Relaxed point defects in CaO3 (Aea2)

Each is one defect in a periodic cell, named by the atoms that it adds and removes. Nearby atoms may have rearranged, and its site needn't be the most stable one. Unless it was free, the lattice is the bulk crystal's, which may come from another functional.

Cu in place of one Ca atom (Ca15CuO48, charge -1), loosely relaxed in r2SCAN:
64
Lattice="5.6564 6.08 -5.6068 5.6564 -6.08 -5.6068 -5.6564 6.08 -5.6068" pbc="T T T"
Ca 5.662 3.068 -14.018
Ca 2.866 6.09 -14.029
O 3.598 8.211 -13.276
O 4.883 5.16 -13.238
O 5.656 3.015 -11.413
O 2.792 6.058 -11.402
Ca 2.758 2.984 -11.213
Ca 0.002 6.078 -11.198
Ca 2.73 9.176 -11.205
Cu 0.022 0.002 -10.78
O 2.001 0.803 -10.579
O 6.455 3.885 -10.562
O 7.693 0.899 -10.508
O -0.677 1.971 -10.535
O 4.877 2.148 -10.534
O 0.693 3.918 -10.525
O 3.543 5.15 -10.544
O 2.085 6.978 -10.517
O 0.681 10.196 -10.538
O 5.649 -0.005 -8.583
O 2.795 3.01 -8.604
O -0.004 6.079 -8.608
O 2.751 9.152 -8.599
O 0.003 -0.001 -8.525
Ca 2.794 -0.003 -8.425
Ca 0.002 3.009 -8.403
Ca 5.667 3.033 -8.427
Ca 2.872 6.082 -8.398
O 4.914 5.15 -7.843
O 3.559 8.257 -7.783
O 2.063 -2.126 -7.666
O 7.735 -2.124 -7.731
O 4.889 -0.899 -7.714
O 6.418 0.879 -7.714
O 3.576 2.136 -7.738
O 2.078 3.934 -7.733
O -0.756 5.18 -7.743
O 0.746 6.978 -7.742
O -2.076 8.237 -7.736
O 0.775 0.915 -7.63
O 5.576 -3.046 -5.792
O 2.852 0.022 -5.788
O 5.743 3.04 -5.797
O -0.002 3.066 -5.802
O -2.726 6.104 -5.794
O 2.737 6.057 -5.795
Ca 2.924 -3.102 -5.595
Ca 2.914 3.115 -5.611
Ca 0.002 6.075 -5.616
Ca 0.005 0.002 -5.543
O -0.798 2.192 -4.952
O 3.679 5.291 -4.976
O 3.562 -0.896 -4.904
O 2.125 0.95 -4.931
O 4.966 2.16 -4.923
O 0.784 3.926 -4.924
O -2.032 5.181 -4.898
O 0.015 -0.004 -3.058
O 2.901 -3.07 -2.992
O 2.827 3.057 -2.994
Ca 2.775 0.006 -2.774
Ca 0.009 3.026 -2.819
O 2.103 -2.172 -2.173
O 0.73 0.912 -2.184

Cu in place of one Ca atom (Ca15CuO48, charge +1, atomic moments summing to 1.9 μB), loosely relaxed in r2SCAN:
64
Lattice="5.6564 6.08 -5.6068 5.6564 -6.08 -5.6068 -5.6564 6.08 -5.6068" pbc="T T T"
Ca 5.66 3.076 -13.988
Ca 2.862 6.088 -14
O 3.589 8.223 -13.286
O 4.894 5.182 -13.237
O 5.647 3.017 -11.391
O 2.766 6.054 -11.388
Ca 5.656 0 -11.205
Ca 2.751 2.968 -11.209
Ca 0.003 6.079 -11.187
Ca 2.754 9.19 -11.213
Cu 0.003 0.003 -10.882
O 1.839 0.739 -10.63
O 0.668 10.279 -10.578
O 7.762 0.849 -10.518
O 4.876 2.144 -10.525
O 0.652 3.828 -10.535
O 6.437 3.884 -10.544
O 3.522 5.159 -10.535
O 2.085 7 -10.524
O -0.652 8.333 -10.537
O 5.658 -0.002 -8.573
O 2.815 3.002 -8.598
O 0 6.078 -8.591
O 2.78 9.151 -8.602
O 0.002 -0.002 -8.495
Ca 5.654 -3.017 -8.415
Ca 2.794 -0.005 -8.398
Ca 0.004 3.001 -8.38
Ca 5.666 3.013 -8.417
Ca -2.805 6.079 -8.396
Ca 2.804 6.084 -8.403
O 4.922 5.186 -7.803
O 3.56 8.238 -7.793
O 2.071 -2.14 -7.677
O 7.733 -2.127 -7.725
O 4.896 -0.888 -7.711
O 6.416 0.885 -7.709
O 3.583 2.13 -7.727
O 2.092 3.921 -7.739
O -0.734 5.171 -7.726
O 0.732 6.986 -7.725
O -2.087 8.242 -7.74
O 0.761 0.897 -7.628
O 5.599 -3.168 -5.805
O 2.885 0.024 -5.781
O 0.012 3.061 -5.785
O 5.718 3.168 -5.806
O -2.85 6.089 -5.812
O 2.853 6.071 -5.813
Ca 2.904 -3.111 -5.607
Ca 2.904 3.113 -5.606
Ca 0.002 -0.002 -5.546
O 4.988 -4.196 -4.97
O 3.822 5.342 -5.024
O 3.572 -0.917 -4.916
O 2.139 0.925 -4.925
O -0.778 2.194 -4.938
O 0.779 3.936 -4.918
O -2.101 5.232 -4.912
O 2.875 -3.071 -2.996
O 0.005 -0.002 -3.013
O 2.835 3.075 -2.991
O 2.101 -2.156 -2.183
O 0.733 0.89 -2.185

Cu in place of one Ca atom (Ca15CuO48, charge -3), loosely relaxed in r2SCAN:
64
Lattice="5.6564 6.08 -5.6068 5.6564 -6.08 -5.6068 -5.6564 6.08 -5.6068" pbc="T T T"
Ca 2.95 6.095 -13.958
O 5.466 6.166 -13.816
O 7.638 3.906 -13.154
O 4.84 5.092 -13.036
O 5.646 2.947 -11.369
O 2.947 6.098 -11.35
Ca 2.679 2.806 -11.226
Ca 8.423 3.025 -11.182
Ca 5.535 6.074 -10.963
O 0.608 3.93 -10.684
Cu 0.108 0.275 -10.577
O 7.809 0.752 -10.535
O 4.86 2.045 -10.538
O 6.344 3.854 -10.461
O 3.442 5.027 -10.469
O 2.24 7.05 -10.519
O 3.752 -0.879 -10.366
O -0.769 8.239 -10.425
O 0.901 10.856 -10.12
O 1.526 1.289 -10.03
O 0.38 6.004 -8.754
O 5.678 -0.139 -8.672
O 8.467 2.977 -8.701
Ca 2.49 -0.138 -8.603
O 2.992 3.058 -8.598
O 5.586 6.154 -8.608
Ca 5.595 -2.918 -8.504
Ca 0.222 2.865 -8.549
O 2.693 9.194 -8.544
Ca 0.014 9.265 -8.546
Ca 2.899 6.107 -8.38
Ca 5.527 2.93 -8.319
Ca -2.778 6.016 -8.312
O -0.482 5.104 -8.018
O 6.499 0.758 -7.875
O 7.619 3.861 -7.928
O 3.454 1.946 -7.78
O -2.016 2.238 -7.767
O 0.805 7.036 -7.801
O -2.032 8.254 -7.786
O 3.544 8.298 -7.784
O 7.735 -2.144 -7.741
O 4.786 -0.819 -7.739
O 2.191 3.907 -7.724
O 4.952 5.19 -7.736
O 0.618 0.907 -7.319
O -2.321 5.626 -6.116
O 5.75 2.567 -5.968
O 5.57 -3.095 -5.926
O 2.801 0.025 -5.756
O 0.066 3.126 -5.835
O 2.998 6.028 -5.798
Ca 5.678 0.199 -5.667
Ca -0.06 5.974 -5.735
Ca 2.95 2.966 -5.628
Ca -3.135 3.455 -5.626
O 4.847 -4.088 -5.125
O -0.812 2.331 -4.997
O 0.92 3.938 -4.953
O 4.008 5.377 -4.988
O 3.609 -0.872 -4.939
O 2.066 0.889 -4.831
O 2.91 3.127 -3.018
O 0.76 1.012 -2.253

Cu in place of one Ca atom (Ca15CuO48, charge -2, atomic moments summing to 2.7 μB), loosely relaxed in r2SCAN:
64
Lattice="5.6564 6.08 -5.6068 5.6564 -6.08 -5.6068 -5.6564 6.08 -5.6068" pbc="T T T"
Ca 5.667 3.144 -14.085
Ca 2.909 6.102 -13.994
O 5.563 6.14 -13.963
O 3.602 8.275 -13.297
O 4.858 5.164 -13.124
O 5.725 3.006 -11.368
O 2.805 6.053 -11.387
Ca 2.75 2.852 -11.214
Ca 8.487 3.009 -11.18
Ca 2.554 9.276 -11.22
Cu 0.111 0.098 -10.751
O 0.647 3.878 -10.594
O 7.756 0.822 -10.518
O 4.933 2.134 -10.517
O 6.422 3.927 -10.477
O 3.493 5.109 -10.513
O 2.092 6.991 -10.53
O -0.673 8.161 -10.476
O 1.666 1.088 -10.333
O 0.866 10.572 -10.249
O 0.125 6.048 -8.659
Ca 2.642 -0.097 -8.627
O 5.675 -0.061 -8.638
O 8.493 3.002 -8.628
O 2.94 3.053 -8.611
O 2.719 9.168 -8.569
Ca 0.108 2.912 -8.448
Ca 2.866 6.095 -8.39
Ca 5.57 3.02 -8.35
Ca -2.803 6.057 -8.333
O 4.837 -0.875 -7.767
O 6.436 0.837 -7.776
O 3.504 1.993 -7.79
O -0.61 5.102 -7.84
O 4.931 5.217 -7.765
O 0.762 7.002 -7.752
O -2.036 8.25 -7.756
O 3.552 8.271 -7.785
O 7.745 -2.139 -7.739
O 2.158 3.913 -7.726
O 2.037 -2.138 -7.602
O 0.742 0.882 -7.487
O 5.576 2.904 -5.903
O -2.425 6.026 -5.922
O 5.514 -3.085 -5.837
O 2.863 0.028 -5.761
O 0.049 3.071 -5.827
O 2.898 6.067 -5.801
Ca -0.005 6.045 -5.653
Ca 5.642 0.009 -5.639
Ca 3.046 3.071 -5.621
Ca -0.025 0.031 -5.452
O 4.872 -4.096 -5.002
O -0.826 2.274 -4.978
O 0.881 3.902 -4.958
O -1.933 5.092 -4.952
O 3.87 5.358 -4.984
O 3.585 -0.9 -4.892
O 2.134 0.939 -4.885
O -0.014 0.056 -3.021
O 2.899 3.099 -3.006
Ca -0.01 3.068 -2.862
O 2.03 -2.173 -2.223
O 0.772 0.962 -2.201

Cu in place of one Ca atom (Ca15CuO48, atomic moments summing to 1 μB), loosely relaxed in r2SCAN:
64
Lattice="5.6564 6.08 -5.6068 5.6564 -6.08 -5.6068 -5.6564 6.08 -5.6068" pbc="T T T"
Ca 5.668 3.058 -13.977
Ca 2.85 6.086 -13.988
O 3.607 8.203 -13.273
O 4.895 5.179 -13.237
O 5.641 3 -11.402
O 2.752 6.047 -11.395
Ca 5.656 -0.001 -11.207
Ca 2.752 2.959 -11.203
Ca 0.004 6.081 -11.169
Ca 2.759 9.183 -11.204
Cu 0.005 0.002 -10.9
O 1.839 0.737 -10.613
O 6.438 3.875 -10.555
O 0.677 10.277 -10.566
O 7.759 0.849 -10.508
O 4.869 2.129 -10.522
O 0.654 3.825 -10.524
O 3.521 5.143 -10.55
O 2.083 6.999 -10.514
O -0.653 8.338 -10.525
O 5.656 -0.002 -8.561
O 2.807 3.009 -8.594
O 0 6.08 -8.593
O 2.754 9.163 -8.595
O 0.002 -0.001 -8.498
Ca 2.809 -0.001 -8.387
Ca 0.001 3.021 -8.369
Ca 5.659 3.04 -8.42
Ca 2.878 6.082 -8.403
O 4.925 5.164 -7.779
O 3.551 8.261 -7.785
O 2.055 -2.121 -7.663
O 7.737 -2.133 -7.716
O 4.902 -0.9 -7.694
O 6.412 0.895 -7.694
O 3.58 2.138 -7.719
O 2.081 3.933 -7.734
O -0.766 5.194 -7.727
O 0.763 6.965 -7.725
O -2.078 8.233 -7.735
O 0.761 0.899 -7.628
O 5.584 -3.163 -5.793
O 2.899 0.032 -5.786
O 0.017 3.081 -5.794
O 5.731 3.164 -5.795
O -2.85 6.089 -5.801
O 2.855 6.072 -5.804
Ca 2.902 -3.104 -5.597
Ca 2.906 3.125 -5.606
Ca 0.003 0 -5.519
O 4.982 -4.196 -4.957
O 3.825 5.347 -5.008
O 3.573 -0.914 -4.904
O 2.142 0.944 -4.938
O -0.778 2.204 -4.947
O 0.789 3.951 -4.912
O -2.097 5.231 -4.901
O 2.903 -3.082 -2.989
O 0.008 -0.002 -3.023
O 2.839 3.067 -2.988
Ca 2.775 0.001 -2.786
Ca 0.004 3.032 -2.812
O 2.11 -2.179 -2.176
O 0.729 0.912 -2.154

Ge in place of one O atom (Ca16GeO47, charge -2), loosely relaxed in r2SCAN:
64
Lattice="5.6564 6.08 -5.6068 5.6564 -6.08 -5.6068 -5.6564 6.08 -5.6068" pbc="T T T"
O 6.528 4.916 -15.243
Ge 5.666 6.063 -14.225
Ca 5.686 3.075 -13.973
O 4.661 5.105 -13.145
O 3.452 8.254 -13.051
O 5.796 2.975 -11.418
O 2.812 6.07 -11.359
Ca 2.736 3.161 -11.312
Ca 2.488 9.223 -11.109
O 2.147 1.016 -10.674
O 7.745 0.86 -10.645
O 4.887 2.188 -10.588
O 0.569 3.807 -10.561
O 6.544 3.863 -10.54
O 3.564 5.186 -10.47
O 2.037 6.948 -10.498
O -0.573 8.297 -10.536
O -0.879 1.157 -9.589
O 5.659 -0.018 -8.71
O 2.793 2.997 -8.677
O 0.01 6.067 -8.626
Ca 2.898 -0.059 -8.517
Ca 8.425 0.061 -8.514
O 2.779 9.137 -8.496
Ca -0.015 2.991 -8.355
Ca 5.697 3.055 -8.393
Ca 2.738 6.028 -8.426
Ca -2.718 6.119 -8.438
O 7.702 -2.127 -7.877
O 3.626 2.12 -7.875
O 4.878 5.223 -7.857
O 4.931 -0.904 -7.822
O 6.385 0.885 -7.836
O 2.083 3.877 -7.751
O 3.549 8.118 -7.788
O -2.07 8.273 -7.757
O -0.703 5.154 -7.745
O 0.715 6.988 -7.745
O 2.207 -2.177 -7.46
O 1.007 0.953 -7.545
O 5.48 -3.071 -6.001
O 5.844 2.972 -5.994
O -2.924 6.053 -5.886
O 2.951 6.116 -5.886
O 2.867 -0.004 -5.765
O -0.115 3.089 -5.814
Ca 5.669 0.002 -5.665
Ca 2.952 2.919 -5.7
Ca 0.007 -0.002 -5.556
Ca 0.008 6.073 -5.637
Ca 3.164 -3.144 -5.508
O 3.547 5.074 -5.077
O 0.79 3.879 -4.984
O -2.076 5.212 -5.04
O 3.646 -0.882 -4.906
O 2.117 0.879 -4.874
O -0.875 2.212 -4.935
O 0.015 -0.011 -3.126
O 2.878 3.076 -3.074
O 2.881 -3.064 -2.877
Ca -0.028 3.023 -2.799
O 0.807 0.867 -2.283
O 2.113 -2.039 -2.173
Ca 0.002 0.071 -0.233

Ge in place of one O atom (Ca16GeO47), loosely relaxed in r2SCAN:
64
Lattice="5.6564 6.08 -5.6068 5.6564 -6.08 -5.6068 -5.6564 6.08 -5.6068" pbc="T T T"
Ca 5.611 3.162 -14.103
O 4.785 5.327 -13.527
O 3.567 8.15 -13.276
O 2.7 6.018 -11.452
O 5.824 3.136 -11.408
Ca 5.575 0.148 -11.284
Ca 2.801 2.718 -11.179
Ca 0.07 6.076 -11.158
Ca 5.588 6.064 -11.235
O -0.069 2.46 -11.003
O 0.689 9.937 -10.675
O 3.434 5.085 -10.606
O 2.133 7.044 -10.579
O 7.729 0.878 -10.541
O 5.017 2.303 -10.542
O 0.643 3.573 -10.465
O 6.553 4.041 -10.529
O -0.879 1.816 -9.889
O 1.284 0.171 -9.815
O 2.838 3.025 -8.676
O 5.589 6.137 -8.744
O 0.224 6.192 -8.667
Ge 0.092 0.514 -8.647
O 5.677 -0.086 -8.526
Ca 5.754 3.054 -8.451
Ca 2.823 6.147 -8.492
Ca 8.272 -0.145 -8.42
Ca 3.06 -0.038 -8.426
Ca -2.778 6.106 -8.325
Ca 0.005 3.308 -8.163
O 4.856 5.154 -7.971
O 3.674 2.176 -7.85
O 2.193 3.991 -7.797
O -0.625 5.396 -7.815
O 0.844 7.177 -7.799
O -2.041 8.269 -7.787
O 2.095 -2.111 -7.705
O 6.335 0.906 -7.694
O -3.507 3.943 -7.686
O 7.64 -2.261 -7.596
O 5.007 -1.01 -7.608
O 0.885 1.326 -7.332
O 5.592 2.926 -5.889
Ca 5.57 5.852 -5.906
O -2.438 6.422 -5.944
O -0.164 3.245 -5.758
O 2.851 6.108 -5.829
O 2.889 -0.042 -5.733
Ca 2.694 2.881 -5.739
Ca 2.872 -3.057 -5.57
Ca -2.771 3.179 -5.561
O 4.803 2.118 -4.974
O 3.514 5.109 -5.002
O -2.035 5.338 -4.982
O 3.679 -0.934 -4.884
O -0.725 2.18 -4.94
O 0.736 4.037 -4.939
O 2.086 0.778 -4.842
O -2.767 3.121 -2.97
O 2.785 3.083 -2.964
O 2.915 -3.031 -2.94
Ca 0.013 3.009 -2.881
O 0.71 0.869 -2.206
O -2.034 2.197 -2.103

Ge in place of one O atom (Ca16GeO47, charge -1, atomic moments summing to 0.8 μB), loosely relaxed in r2SCAN:
64
Lattice="5.6564 6.08 -5.6068 5.6564 -6.08 -5.6068 -5.6564 6.08 -5.6068" pbc="T T T"
O 5.44 5.791 -14.109
Ca 5.686 3.155 -14.015
Ca 2.881 5.956 -14.021
O 3.577 8.147 -13.36
O 4.76 5.06 -13.022
O 5.648 3.011 -11.278
O 2.832 6.006 -11.275
Ca 5.741 0.08 -11.184
Ca 0.308 -0.006 -11.11
Ca 2.741 2.548 -11.124
Ca 0.111 6.019 -11.113
Ca 5.39 5.949 -10.968
O 0.876 3.779 -10.655
O 7.836 0.944 -10.519
O 6.427 3.917 -10.451
O 0.792 9.925 -10.541
O 4.932 2.126 -10.361
O 3.358 4.983 -10.368
O 2.207 7.032 -10.443
O 1.663 1.105 -9.455
Ca -0.655 3.639 -8.893
O 8.349 2.852 -8.618
O 5.568 6.039 -8.559
Ca 3.303 -0.078 -8.471
O 5.812 -0.098 -8.518
O 0.246 6.188 -8.522
O 2.901 3.238 -8.412
Ca 5.823 3.055 -8.318
Ca 2.902 6.118 -8.311
Ge 0.726 1.331 -7.988
O 2.166 -2.04 -7.82
O -3.392 3.991 -7.806
O -1.967 8.174 -7.804
O 7.774 -2.278 -7.723
O 6.478 0.873 -7.678
O 3.717 2.266 -7.702
O 1.649 3.32 -7.684
O 0.94 7.156 -7.682
O 5.16 -1.037 -7.602
O 4.948 5.149 -7.593
O -0.69 5.517 -7.635
O 1.699 0.381 -6.608
O -2.991 6.103 -6.064
O 5.844 -3.288 -5.877
O 5.676 2.974 -5.794
O -0.109 3.1 -5.765
O 2.771 6.046 -5.817
Ca 2.873 -2.844 -5.677
Ca 2.838 3.04 -5.588
Ca -2.722 3.227 -5.626
O 1.789 1.001 -5.261
O 4.851 -4.012 -5.082
O -2.089 5.417 -5.069
O 3.623 5.185 -5.014
O 4.906 2.099 -4.921
O -0.815 2.163 -4.902
O 0.706 3.956 -4.902
O 3.937 -1.122 -4.681
Ca 2.891 0.051 -3.025
O 2.957 3.04 -3.024
O -2.727 3.126 -3.049
Ca 0.067 2.958 -2.832
O 0.788 0.848 -2.218
O -2.038 2.21 -2.15

P in place of one O atom (Ca16O47P, charge -1), loosely relaxed in r2SCAN:
64
Lattice="5.6564 6.08 -5.6068 5.6564 -6.08 -5.6068 -5.6564 6.08 -5.6068" pbc="T T T"
O 6.405 5.14 -15.08
P 5.641 6.089 -14.168
O 4.74 5.24 -13.26
O 3.456 8.222 -13.117
O 5.725 3.035 -11.42
O 2.809 6.045 -11.375
Ca 2.744 3.143 -11.295
Ca 2.602 9.143 -11.18
Ca 5.657 6.078 -11.145
O 2.155 1.007 -10.671
O 7.74 0.908 -10.648
O 4.88 2.202 -10.571
O 0.521 3.722 -10.581
O -0.594 8.318 -10.563
O 6.5 3.898 -10.537
O 3.578 5.169 -10.493
O 2.05 6.925 -10.507
O -0.808 1.004 -9.402
O 5.644 -0.014 -8.682
O 2.77 3.005 -8.655
O 0.006 6.07 -8.633
O 2.754 9.148 -8.572
Ca 2.911 -0.018 -8.517
Ca 8.384 0.047 -8.52
Ca -2.728 6.146 -8.459
Ca -0.057 3.015 -8.369
Ca 2.737 6.01 -8.43
Ca 0.026 9.148 -8.444
Ca 5.685 3.085 -8.34
O 7.707 -2.125 -7.844
O 4.922 -0.912 -7.796
O 6.355 0.905 -7.809
O 3.595 2.142 -7.827
O 4.883 5.256 -7.815
O 0.717 6.997 -7.764
O 3.504 8.137 -7.837
O -2.043 8.296 -7.76
O 2.028 3.876 -7.747
O -0.723 5.176 -7.745
O 2.163 -2.145 -7.565
O 0.908 0.825 -7.642
O 5.384 -3.205 -5.946
O 5.933 3.032 -5.898
O -2.956 6.025 -5.885
O 2.98 6.193 -5.889
O 2.845 0.011 -5.795
O -0.068 3.054 -5.823
Ca 5.654 0.008 -5.653
Ca 2.916 2.966 -5.672
Ca 3.023 -3.054 -5.598
Ca -0.02 6.104 -5.646
O 3.543 5.128 -5.089
O 0.758 3.914 -4.983
O -2.106 5.187 -5.037
O 3.614 -0.869 -4.93
O 2.093 0.898 -4.914
O -0.841 2.188 -4.943
O 0.033 -0.02 -3.11
O 2.892 3.103 -3.061
O 2.9 -3.063 -2.924
Ca -0.043 3.029 -2.793
O 0.811 0.892 -2.293
O 2.147 -2.045 -2.199
Ca -0.02 0.209 -0.208

P in place of one O atom (Ca16O47P, charge +1), relaxed in r2SCAN:
64
Lattice="5.6564 6.08 -5.6068 5.6564 -6.08 -5.6068 -5.6564 6.08 -5.6068" pbc="T T T"
O 3.627 8.115 -13.381
O 4.81 5.173 -13.272
O 5.661 3.019 -11.403
O 2.812 6.084 -11.403
Ca 2.829 3.032 -11.213
Ca -0.001 6.081 -11.167
Ca 2.821 9.125 -11.228
O 2.078 0.874 -10.502
O 7.709 0.913 -10.544
O 4.911 2.135 -10.521
O 0.744 3.924 -10.545
O 6.409 3.931 -10.548
O 3.553 5.189 -10.526
O 2.077 6.996 -10.537
O 0.738 10.038 -10.519
O 5.653 0.003 -8.553
O 2.785 3.068 -8.592
O -0.001 6.083 -8.601
O 2.723 9.181 -8.632
P 0 0 -8.539
Ca 8.24 -0.048 -8.415
Ca 3.069 0.063 -8.417
Ca 5.672 3.079 -8.436
Ca -0.004 3.154 -8.414
Ca 2.828 6.099 -8.429
Ca -0.004 9.012 -8.418
O 2.018 -2.018 -7.778
O 4.895 5.19 -7.781
O 3.49 8.304 -7.759
O 7.703 -2.213 -7.731
O 4.992 -0.955 -7.675
O 0.836 0.915 -7.664
O 6.312 0.963 -7.675
O 3.602 2.226 -7.732
O 2.069 3.984 -7.715
O -0.78 5.22 -7.73
O 0.774 6.948 -7.727
O -2.077 8.188 -7.716
O 5.673 -3.085 -5.789
O 2.831 0.006 -5.796
O -0.013 3.068 -5.797
O 5.624 3.09 -5.793
O -2.843 6.068 -5.784
O 2.837 6.106 -5.782
Ca 2.825 -3.03 -5.622
Ca 2.823 3.058 -5.606
Ca -0.003 6.083 -5.636
Ca -0.005 0.005 -5.478
O 4.903 -3.951 -4.907
O 3.573 -0.902 -4.93
O 2.094 0.903 -4.919
O -0.765 2.16 -4.942
O 4.904 2.158 -4.94
O 0.738 3.951 -4.915
O -2.059 5.181 -4.938
O 3.572 5.22 -4.894
O 2.922 -3.086 -3.023
O -0.002 0.003 -3.033
O 2.861 3.023 -2.986
Ca 2.821 -0.007 -2.822
Ca -0.022 3.01 -2.829
O 2.156 -2.208 -2.151
O 0.751 0.9 -2.173
Ca -0.004 0.005 -0.118

P in place of one O atom (Ca16O47P, atomic moments summing to 0.6 μB), loosely relaxed in r2SCAN:
64
Lattice="5.6564 6.08 -5.6068 5.6564 -6.08 -5.6068 -5.6564 6.08 -5.6068" pbc="T T T"
P 5.395 6.291 -13.963
O 4.27 7.32 -13.952
O 2.717 9.229 -13.721
O 4.883 5.036 -13.243
O 5.719 3.015 -11.356
O 2.807 6.123 -11.436
Ca 2.758 9.179 -11.363
Ca 5.592 0.025 -11.219
Ca 2.842 3.055 -11.191
Ca -0.029 6.122 -11.167
Ca 8.508 2.983 -11.099
O -0.632 2.17 -10.584
O 3.559 5.235 -10.56
O 2.062 7.027 -10.569
O 7.675 0.836 -10.521
O 2.1 0.91 -10.454
O 4.94 2.175 -10.461
O 6.459 3.945 -10.516
O 0.783 4.004 -10.541
O 0.781 10.065 -10.411
O 2.796 3.066 -8.6
O 0.02 6.127 -8.579
O 5.57 6.142 -8.637
O 5.606 -0.002 -8.547
Ca -0.112 3.199 -8.454
O 2.812 9.133 -8.542
Ca 8.145 -0.19 -8.437
Ca 3.005 0.062 -8.374
Ca 5.823 3.123 -8.371
Ca 2.788 6.07 -8.445
Ca 0.08 9.062 -8.368
O 4.844 5.22 -7.781
O 7.631 -2.315 -7.743
O 2.126 -2.077 -7.676
O 4.961 -0.962 -7.662
O 6.3 0.936 -7.677
O 3.657 2.27 -7.739
O 2.017 3.947 -7.736
O -0.775 5.264 -7.726
O 0.79 6.97 -7.682
O -2.018 8.222 -7.686
O 3.508 8.196 -7.663
O 0.935 0.84 -7.628
O 5.77 -3.013 -5.832
O 2.899 -0.005 -5.768
O -0.008 3.069 -5.848
O 2.898 6.113 -5.756
O 5.701 3.125 -5.727
O -2.753 6.157 -5.727
Ca 2.818 3.066 -5.64
Ca 0.047 -0.012 -5.464
O -0.808 2.168 -5.036
O 3.603 -0.923 -4.88
O 2.143 0.908 -4.921
O 4.913 2.212 -4.911
O 0.719 3.95 -4.935
O -2.08 5.166 -4.892
O 3.616 5.188 -4.888
O 2.867 2.987 -2.978
Ca -0.132 2.994 -2.857
Ca 2.832 0.051 -2.808
O 0.719 0.931 -2.187
O 1.913 -1.797 -1.926
Ca 0.074 -0.033 -0.133

Ag in place of one Ca atom (AgCa15O48, charge -1), loosely relaxed in r2SCAN:
64
Lattice="5.6564 6.08 -5.6068 5.6564 -6.08 -5.6068 -5.6564 6.08 -5.6068" pbc="T T T"
Ca 5.637 3.057 -14.022
Ca 2.869 6.097 -14.039
O 4.901 5.175 -13.272
O 3.602 8.228 -13.326
O 5.679 3.049 -11.391
O 2.818 6.083 -11.383
Ca 5.648 -0.005 -11.198
Ca 2.826 3.06 -11.215
Ca 2.811 9.12 -11.214
O 2.223 0.902 -10.561
O 7.677 0.956 -10.495
O 4.906 2.171 -10.528
O 6.433 3.939 -10.518
O 0.781 3.981 -10.505
O 3.573 5.194 -10.51
O 2.07 6.978 -10.509
O 0.736 9.939 -10.525
O 5.653 -0.002 -8.594
O 2.803 3.017 -8.596
O 0 6.08 -8.588
O 2.808 9.122 -8.592
O 0.004 -0.002 -8.541
Ca 5.674 -3.034 -8.401
Ca 2.791 -0.01 -8.442
Ca 0.03 3.024 -8.414
Ca 5.647 3.028 -8.399
Ca -2.845 6.062 -8.36
Ca 2.84 6.096 -8.374
O 4.902 5.171 -7.819
O 2.06 -2.146 -7.716
O 7.752 -2.118 -7.737
O 4.886 -0.887 -7.726
O 0.759 0.902 -7.664
O 6.422 0.881 -7.726
O 3.565 2.12 -7.736
O 2.09 3.937 -7.719
O -0.733 5.165 -7.723
O 0.729 6.995 -7.719
O -2.084 8.225 -7.722
O 3.587 8.247 -7.728
O 5.663 -2.97 -5.784
O 2.832 -0.001 -5.775
O -0.016 3.029 -5.784
O 5.638 2.971 -5.78
O 2.622 6.044 -5.78
O -2.612 6.121 -5.779
Ca 2.848 -3.043 -5.607
Ca 0.001 0.001 -5.57
Ca 5.656 -0.009 -5.611
Ca 2.84 3.032 -5.614
O 3.444 5.187 -4.953
O 4.921 -3.863 -4.917
O 3.576 -0.896 -4.899
O 2.089 0.896 -4.899
O -0.774 2.141 -4.911
O 4.875 2.091 -4.895
O 0.757 3.907 -4.92
O -2.026 5.118 -4.89
O 0.014 -0.003 -3.052
O 2.846 -3.042 -2.985
O 2.849 3.059 -2.991
O 0.755 0.913 -2.196
O 2.071 -2.167 -2.117
Ag 0.007 -0.001 -0.029

Ag in place of one Ca atom (AgCa15O48, charge +1, atomic moments summing to 1.8 μB), loosely relaxed in r2SCAN:
64
Lattice="5.6564 6.08 -5.6068 5.6564 -6.08 -5.6068 -5.6564 6.08 -5.6068" pbc="T T T"
Ca 5.647 3.068 -14.009
Ca 2.861 6.085 -14.009
O 3.598 8.222 -13.321
O 4.895 5.177 -13.239
O 5.644 3.035 -11.379
O 2.798 6.08 -11.375
Ca 5.655 -0.001 -11.196
Ca 2.825 3.045 -11.221
Ca 0.004 6.079 -11.2
Ag 0.004 0.003 -11.048
O 2.051 0.833 -10.638
O 0.714 10.081 -10.59
O 7.73 0.906 -10.507
O 4.894 2.147 -10.515
O 0.732 3.9 -10.532
O 6.414 3.914 -10.522
O 3.55 5.193 -10.51
O 2.076 6.995 -10.513
O 5.659 -0.002 -8.581
O 2.822 3.013 -8.601
O 0 6.079 -8.583
O 2.799 9.136 -8.599
O 0.003 -0.001 -8.492
Ca 5.659 -3.023 -8.401
Ca 2.794 -0.004 -8.406
Ca 0.018 3.01 -8.401
Ca 5.659 3.023 -8.4
Ca -2.803 6.067 -8.383
Ca 2.802 6.094 -8.389
O 4.909 5.189 -7.781
O 3.567 8.243 -7.756
O 2.063 -2.14 -7.712
O 7.74 -2.125 -7.733
O 4.895 -0.884 -7.719
O 6.417 0.883 -7.718
O 3.576 2.127 -7.734
O 2.092 3.924 -7.739
O -0.722 5.162 -7.72
O 0.72 6.995 -7.718
O -2.088 8.237 -7.74
O 0.761 0.903 -7.629
O 5.609 -3.026 -5.806
O 2.857 -0.001 -5.769
O 0.015 3.043 -5.773
O 5.707 3.024 -5.805
O 2.706 6.047 -5.802
O -2.705 6.114 -5.802
Ca 2.841 -3.054 -5.615
Ca 2.831 3.034 -5.617
Ca -2.84 3.054 -5.615
Ca 0 -0.001 -5.55
O 4.942 -4 -4.984
O 3.608 5.247 -5.032
O 3.583 -0.913 -4.907
O 2.109 0.887 -4.902
O -0.755 2.165 -4.917
O 4.925 2.179 -4.925
O 0.763 3.933 -4.908
O -2.071 5.175 -4.9
O 2.856 -3.056 -2.993
O 0.001 -0.001 -3.001
O 2.835 3.065 -2.994
O 0.748 0.891 -2.174
O 2.094 -2.16 -2.147
